Relaxed structures from a DFT study of a single Ir adatom at an A step (with a square microfacet), with Zn in every second site of its edge, of Ir(111)

They can include metastable forms and reference structures, such as a clean host or a free molecule. Learned potentials proposed many of the starting structures, and made any amorphous part.

A clean slab (Ir78Zn2), relaxed in r2SCAN+rVV10 with the first 40 atoms held:
80
Lattice="10.8442 0 0 0 11.1779 0 0 0 24.3" pbc="T T F"
Ir 0 1.315 2
Ir 2.711 1.315 2
Ir 5.422 1.315 2
Ir 8.133 1.315 2
Ir 1.356 10.192 2.465
Ir 4.067 10.192 2.465
Ir 6.778 10.192 2.465
Ir 9.489 10.192 2.465
Ir 0 7.89 2.93
Ir 2.711 7.89 2.93
Ir 5.422 7.89 2.93
Ir 8.133 7.89 2.93
Ir 1.356 5.589 3.395
Ir 4.067 5.589 3.395
Ir 6.778 5.589 3.395
Ir 9.489 5.589 3.395
Ir 0 3.288 3.86
Ir 2.711 3.288 3.86
Ir 5.422 3.288 3.86
Ir 8.133 3.288 3.86
Ir 1.356 0.986 4.325
Ir 4.067 0.986 4.325
Ir 6.778 0.986 4.325
Ir 9.489 0.986 4.325
Ir 0 9.863 4.79
Ir 2.711 9.863 4.79
Ir 5.422 9.863 4.79
Ir 8.133 9.863 4.79
Ir 1.356 7.562 5.255
Ir 4.067 7.562 5.255
Ir 6.778 7.562 5.255
Ir 9.489 7.562 5.255
Ir 0 5.26 5.719
Ir 2.711 5.26 5.719
Ir 5.422 5.26 5.719
Ir 8.133 5.26 5.719
Ir 1.356 2.959 6.184
Ir 4.067 2.959 6.184
Ir 6.778 2.959 6.184
Ir 9.489 2.959 6.184
Ir 0 0.666 6.639
Ir 2.711 0.666 6.639
Ir 5.423 0.666 6.639
Ir 8.133 0.666 6.639
Ir 4.067 9.55 7.075
Ir 9.489 9.55 7.075
Ir 1.356 9.55 7.069
Ir 6.778 9.55 7.069
Ir 2.713 7.26 7.552
Ir 5.42 7.26 7.552
Ir 8.135 7.26 7.552
Ir 10.842 7.26 7.552
Ir 1.356 4.944 7.987
Ir 4.067 4.946 8
Ir 6.778 4.944 7.987
Ir 9.489 4.946 8
Ir 0.002 2.616 8.468
Ir 2.709 2.616 8.468
Ir 5.424 2.616 8.468
Ir 8.131 2.616 8.468
Ir 1.356 0.316 9.024
Ir 4.067 0.317 8.979
Ir 6.778 0.316 9.024
Ir 9.489 0.317 8.979
Ir 0.011 9.217 9.358
Ir 2.7 9.217 9.358
Ir 5.433 9.217 9.358
Ir 8.123 9.217 9.358
Ir 1.356 6.91 9.828
Ir 4.067 6.904 9.837
Ir 6.778 6.91 9.828
Ir 9.489 6.904 9.837
Ir 0.016 4.666 10.265
Ir 2.695 4.666 10.265
Ir 5.438 4.666 10.265
Ir 8.117 4.666 10.265
Ir 1.356 2.417 10.679
Ir 6.778 2.417 10.679
Zn 4.067 2.405 10.775
Zn 9.489 2.405 10.775

A clean slab (Ir78Zn2), relaxed in PBEsol with the first 40 atoms held:
80
Lattice="10.834 0 0 0 11.1674 0 0 0 24.2772" pbc="T T F"
Ir 0 1.314 1.998
Ir 2.708 1.314 1.998
Ir 5.417 1.314 1.998
Ir 8.125 1.314 1.998
Ir 1.354 10.182 2.463
Ir 4.063 10.182 2.463
Ir 6.771 10.182 2.463
Ir 9.48 10.182 2.463
Ir 0 7.883 2.927
Ir 2.708 7.883 2.927
Ir 5.417 7.883 2.927
Ir 8.125 7.883 2.927
Ir 1.354 5.584 3.392
Ir 4.063 5.584 3.392
Ir 6.771 5.584 3.392
Ir 9.48 5.584 3.392
Ir 0 3.284 3.856
Ir 2.708 3.284 3.856
Ir 5.417 3.284 3.856
Ir 8.125 3.284 3.856
Ir 1.354 0.985 4.321
Ir 4.063 0.985 4.321
Ir 6.771 0.985 4.321
Ir 9.48 0.985 4.321
Ir 0 9.854 4.785
Ir 2.708 9.854 4.785
Ir 5.417 9.854 4.785
Ir 8.125 9.854 4.785
Ir 1.354 7.554 5.25
Ir 4.063 7.554 5.25
Ir 6.771 7.554 5.25
Ir 9.48 7.554 5.25
Ir 0 5.255 5.714
Ir 2.708 5.255 5.714
Ir 5.417 5.255 5.714
Ir 8.125 5.255 5.714
Ir 1.354 2.956 6.179
Ir 4.063 2.956 6.179
Ir 6.771 2.956 6.179
Ir 9.48 2.956 6.179
Ir 0.001 0.665 6.632
Ir 2.707 0.665 6.632
Ir 5.418 0.665 6.632
Ir 8.124 0.665 6.632
Ir 1.354 9.541 7.065
Ir 4.063 9.541 7.071
Ir 6.771 9.541 7.065
Ir 9.48 9.541 7.071
Ir 2.71 7.251 7.543
Ir 5.415 7.251 7.543
Ir 8.127 7.251 7.543
Ir 10.832 7.251 7.543
Ir 1.354 4.94 7.98
Ir 4.063 4.94 7.993
Ir 6.771 4.94 7.98
Ir 9.48 4.94 7.993
Ir 0.001 2.615 8.46
Ir 2.708 2.615 8.46
Ir 5.418 2.615 8.46
Ir 8.125 2.615 8.46
Ir 1.354 0.32 9.009
Ir 4.063 0.316 8.964
Ir 6.771 0.32 9.009
Ir 9.48 0.316 8.964
Ir 0.01 9.207 9.349
Ir 2.698 9.207 9.349
Ir 5.427 9.207 9.349
Ir 8.115 9.207 9.349
Ir 1.354 6.907 9.815
Ir 4.063 6.902 9.824
Ir 6.771 6.907 9.815
Ir 9.48 6.902 9.824
Ir 0.016 4.666 10.254
Ir 2.693 4.666 10.254
Ir 5.433 4.666 10.254
Ir 8.11 4.666 10.254
Ir 1.354 2.424 10.666
Ir 6.771 2.424 10.666
Zn 4.063 2.409 10.771
Zn 9.48 2.409 10.771

A clean slab (Ir78Zn2), relaxed in RPBE with the first 40 atoms held:
80
Lattice="10.9924 0 0 0 11.3307 0 0 0 24.6322" pbc="T T F"
Ir 0 1.333 2.027
Ir 2.748 1.333 2.027
Ir 5.496 1.333 2.027
Ir 8.244 1.333 2.027
Ir 1.374 10.331 2.499
Ir 4.122 10.331 2.499
Ir 6.87 10.331 2.499
Ir 9.618 10.331 2.499
Ir 0 7.998 2.97
Ir 2.748 7.998 2.97
Ir 5.496 7.998 2.97
Ir 8.244 7.998 2.97
Ir 1.374 5.665 3.441
Ir 4.122 5.665 3.441
Ir 6.87 5.665 3.441
Ir 9.618 5.665 3.441
Ir 0 3.333 3.913
Ir 2.748 3.333 3.913
Ir 5.496 3.333 3.913
Ir 8.244 3.333 3.913
Ir 1.374 1 4.384
Ir 4.122 1 4.384
Ir 6.87 1 4.384
Ir 9.618 1 4.384
Ir 0 9.998 4.855
Ir 2.748 9.998 4.855
Ir 5.496 9.998 4.855
Ir 8.244 9.998 4.855
Ir 1.374 7.665 5.326
Ir 4.122 7.665 5.326
Ir 6.87 7.665 5.326
Ir 9.618 7.665 5.326
Ir 0 5.332 5.798
Ir 2.748 5.332 5.798
Ir 5.496 5.332 5.798
Ir 8.244 5.332 5.798
Ir 1.374 2.999 6.269
Ir 4.122 2.999 6.269
Ir 6.87 2.999 6.269
Ir 9.618 2.999 6.269
Ir 0.001 0.676 6.724
Ir 2.747 0.676 6.724
Ir 5.497 0.676 6.724
Ir 8.243 0.676 6.724
Ir 1.374 9.682 7.163
Ir 4.122 9.681 7.168
Ir 6.87 9.682 7.163
Ir 9.618 9.681 7.168
Ir 2.75 7.358 7.649
Ir 5.494 7.358 7.649
Ir 8.246 7.358 7.649
Ir 10.99 7.358 7.649
Ir 1.374 5.012 8.092
Ir 4.122 5.011 8.107
Ir 6.87 5.012 8.092
Ir 9.618 5.011 8.107
Ir 0 2.65 8.585
Ir 2.748 2.65 8.585
Ir 5.497 2.65 8.585
Ir 8.244 2.65 8.585
Ir 1.374 0.323 9.14
Ir 4.122 0.317 9.088
Ir 6.87 0.323 9.14
Ir 9.618 0.317 9.088
Ir 0.011 9.344 9.481
Ir 2.737 9.344 9.481
Ir 5.507 9.344 9.481
Ir 8.233 9.344 9.481
Ir 1.374 7.011 9.956
Ir 4.122 7.004 9.966
Ir 6.87 7.011 9.956
Ir 9.618 7.004 9.966
Ir 0.018 4.743 10.402
Ir 2.73 4.743 10.402
Ir 5.514 4.743 10.402
Ir 8.226 4.743 10.402
Ir 1.374 2.469 10.827
Ir 6.87 2.469 10.827
Zn 4.122 2.443 10.969
Zn 9.618 2.443 10.969
